Relaxed structures from a DFT study of these cases:
- pseudomorphic Pt on Fe(100)
- Pt (Fm-3m)

They can include metastable forms and reference structures, such as a clean host or a free molecule. Learned potentials proposed many of the starting structures, and made any amorphous part.

Whole layers (Fe10Pt, net moment 28 μB), relaxed in r2SCAN+rVV10 with the first 2 atoms held:
11
Lattice="2.8548 0 0 0 2.8548 0 0 0 34.8" pbc="T T F"
Fe 0 0 2
Fe 1.427 1.427 3.427
Fe 0 0 4.866
Fe 1.427 1.427 6.298
Fe 0 0 7.726
Fe 1.427 1.427 9.147
Fe 0 0 10.577
Fe 1.427 1.427 12.009
Fe 0 0 13.425
Fe 1.427 1.427 14.894
Pt 0 0 16.434

Whole layers (Fe10Pt, net moment 23.3 μB), relaxed in PBEsol with the first 2 atoms held:
11
Lattice="2.7866 0 0 0 2.7866 0 0 0 33.9686" pbc="T T F"
Fe 0 0 1.952
Fe 1.393 1.393 3.346
Fe 0 0 4.761
Fe 1.393 1.393 6.154
Fe 0 0 7.538
Fe 1.393 1.393 8.941
Fe 0 0 10.319
Fe 1.393 1.393 11.727
Fe 0 0 13.11
Fe 1.393 1.393 14.579
Pt 0 0 16.199

Whole layers (Fe10Pt, net moment 24 μB), relaxed in rev-vdW-DF2 with the first 2 atoms held:
11
Lattice="2.8129 0 0 0 2.8129 0 0 0 34.2891" pbc="T T F"
Fe 0 0 1.971
Fe 1.406 1.406 3.377
Fe 0 0 4.813
Fe 1.407 1.407 6.221
Fe 0 0 7.619
Fe 1.407 1.407 9.031
Fe 0 0 10.425
Fe 1.407 1.407 11.849
Fe 0 0 13.25
Fe 1.407 1.407 14.735
Pt 0 0 16.37

Whole layers (Fe10Pt, net moment 25.4 μB), relaxed in RPBE with the first 2 atoms held:
11
Lattice="2.8608 0 0 0 2.8608 0 0 0 34.8731" pbc="T T F"
Fe 0 0 2.004
Fe 1.43 1.43 3.435
Fe 0 0 4.91
Fe 1.43 1.43 6.355
Fe 0 0 7.789
Fe 1.43 1.43 9.221
Fe 0 0 10.654
Fe 1.43 1.43 12.108
Fe 0 0 13.546
Fe 1.43 1.43 15.074
Pt 0 0 16.703

Whole layers (Fe10Pt2, net moment 27.9 μB), relaxed in r2SCAN+rVV10 with the first 2 atoms held:
12
Lattice="2.8548 0 0 0 2.8548 0 0 0 34.8" pbc="T T F"
Fe 0 0 2
Fe 1.427 1.427 3.427
Fe 0 0 4.865
Fe 1.427 1.427 6.295
Fe 0 0 7.724
Fe 1.427 1.427 9.142
Fe 0 0 10.577
Fe 1.427 1.427 12
Fe 0 0 13.424
Fe 1.427 1.427 14.85
Pt 0 0 16.418
Pt 1.427 1.427 18.369

Whole layers (Fe10Pt2, net moment 22.8 μB), relaxed in PBEsol with the first 2 atoms held:
12
Lattice="2.7866 0 0 0 2.7866 0 0 0 33.9686" pbc="T T F"
Fe 0 0 1.952
Fe 1.393 1.393 3.346
Fe 0 0 4.761
Fe 1.393 1.393 6.156
Fe 0 0 7.54
Fe 1.393 1.393 8.941
Fe 0 0 10.323
Fe 1.393 1.393 11.725
Fe 0 0 13.121
Fe 1.393 1.393 14.544
Pt 0 0 16.194
Pt 1.393 1.393 18.148

Whole layers (Fe10Pt2, net moment 23.6 μB), relaxed in rev-vdW-DF2 with the first 2 atoms held:
12
Lattice="2.8129 0 0 0 2.8129 0 0 0 34.2891" pbc="T T F"
Fe 0 0 1.971
Fe 1.406 1.406 3.377
Fe 0 0 4.815
Fe 1.406 1.406 6.226
Fe 0 0 7.625
Fe 1.406 1.406 9.036
Fe 0 0 10.434
Fe 1.406 1.406 11.85
Fe 0 0 13.262
Fe 1.406 1.406 14.699
Pt 0 0 16.355
Pt 1.406 1.406 18.344

Whole layers (Fe10Pt2, net moment 25 μB), relaxed in RPBE with the first 2 atoms held:
12
Lattice="2.8608 0 0 0 2.8608 0 0 0 34.8731" pbc="T T F"
Fe 0 0 2.004
Fe 1.43 1.43 3.435
Fe 0 0 4.912
Fe 1.43 1.43 6.359
Fe 0 0 7.795
Fe 1.43 1.43 9.228
Fe 0 0 10.661
Fe 1.43 1.43 12.108
Fe 0 0 13.556
Fe 1.43 1.43 15.026
Pt 0 0 16.676
Pt 1.43 1.43 18.678

Whole layers (Fe10Pt3, net moment 28.6 μB), relaxed in r2SCAN+rVV10 with the first 2 atoms held:
13
Lattice="2.8548 0 0 0 2.8548 0 0 0 34.8" pbc="T T F"
Fe 0 0 2
Fe 1.427 1.427 3.427
Fe 0 0 4.866
Fe 1.427 1.427 6.297
Fe 0 0 7.726
Fe 1.427 1.427 9.146
Fe 0 0 10.579
Fe 1.427 1.427 12.008
Fe 0 0 13.433
Fe 1.427 1.427 14.866
Pt 0 0 16.46
Pt 1.427 1.427 18.465
Pt 0 0 20.292

Whole layers (Fe10Pt3, net moment 22.9 μB), relaxed in PBEsol with the first 2 atoms held:
13
Lattice="2.7866 0 0 0 2.7866 0 0 0 33.9686" pbc="T T F"
Fe 0 0 1.952
Fe 1.393 1.393 3.346
Fe 0 0 4.761
Fe 1.393 1.393 6.155
Fe 0 0 7.54
Fe 1.393 1.393 8.942
Fe 0 0 10.323
Fe 1.393 1.393 11.725
Fe 0 0 13.121
Fe 1.393 1.393 14.542
Pt 0 0 16.206
Pt 1.393 1.393 18.212
Pt 0 0 20.107

Whole layers (Fe10Pt3, net moment 23.6 μB), relaxed in rev-vdW-DF2 with the first 2 atoms held:
13
Lattice="2.8129 0 0 0 2.8129 0 0 0 34.2891" pbc="T T F"
Fe 0 0 1.971
Fe 1.406 1.406 3.377
Fe 0 0 4.814
Fe 1.406 1.406 6.225
Fe 0 0 7.623
Fe 1.406 1.406 9.036
Fe 0 0 10.433
Fe 1.406 1.406 11.85
Fe 0 0 13.261
Fe 1.406 1.406 14.699
Pt 0 0 16.372
Pt 1.406 1.406 18.403
Pt 0 0 20.323

Whole layers (Fe10Pt3, net moment 25.1 μB), relaxed in RPBE with the first 2 atoms held:
13
Lattice="2.8608 0 0 0 2.8608 0 0 0 34.8731" pbc="T T F"
Fe 0 0 2.004
Fe 1.43 1.43 3.435
Fe 0 0 4.912
Fe 1.43 1.43 6.359
Fe 0 0 7.795
Fe 1.43 1.43 9.228
Fe 0 0 10.662
Fe 1.43 1.43 12.111
Fe 0 0 13.559
Fe 1.43 1.43 15.035
Pt 0 0 16.705
Pt 1.43 1.43 18.751
Pt 0 0 20.661

Whole layers (Fe10Pt, net moment 28.4 μB), relaxed in r2SCAN+rVV10 with the first 2 atoms held:
11
Lattice="2.8548 0 0 0 2.8548 0 0 0 34.8" pbc="T T F"
Fe 0 0 2
Fe 1.427 1.427 3.427
Fe 0 0 4.866
Fe 1.427 1.427 6.297
Fe 0 0 7.722
Fe 1.427 1.427 9.146
Fe 0 0 10.581
Fe 1.427 1.427 12.007
Fe 0 0 13.432
Pt 1.427 1.427 15.117
Fe 0 0 16.849

Whole layers (Fe10Pt, net moment 24.1 μB), relaxed in PBEsol with the first 2 atoms held:
11
Lattice="2.7866 0 0 0 2.7866 0 0 0 33.9686" pbc="T T F"
Fe 0 0 1.952
Fe 1.393 1.393 3.346
Fe 0 0 4.765
Fe 1.393 1.393 6.152
Fe 0 0 7.544
Fe 1.393 1.393 8.937
Fe 0 0 10.327
Fe 1.393 1.393 11.736
Fe 0 0 13.145
Pt 1.393 1.393 14.883
Fe 0 0 16.618

Whole layers (Fe10Pt, net moment 24.8 μB), relaxed in rev-vdW-DF2 with the first 2 atoms held:
11
Lattice="2.8129 0 0 0 2.8129 0 0 0 34.2891" pbc="T T F"
Fe 0 0 1.971
Fe 1.406 1.406 3.377
Fe 0 0 4.816
Fe 1.406 1.406 6.221
Fe 0 0 7.624
Fe 1.406 1.406 9.029
Fe 0 0 10.436
Fe 1.406 1.406 11.861
Fe 0 0 13.288
Pt 1.406 1.406 15.039
Fe 0 0 16.794

Whole layers (Fe10Pt, net moment 26.3 μB), relaxed in RPBE with the first 2 atoms held:
11
Lattice="2.8608 0 0 0 2.8608 0 0 0 34.8731" pbc="T T F"
Fe 0 0 2.004
Fe 1.43 1.43 3.435
Fe 0 0 4.912
Fe 1.43 1.43 6.362
Fe 0 0 7.801
Fe 1.43 1.43 9.241
Fe 0 0 10.696
Fe 1.43 1.43 12.153
Fe 0 0 13.632
Pt 1.43 1.43 15.388
Fe 0 0 17.159
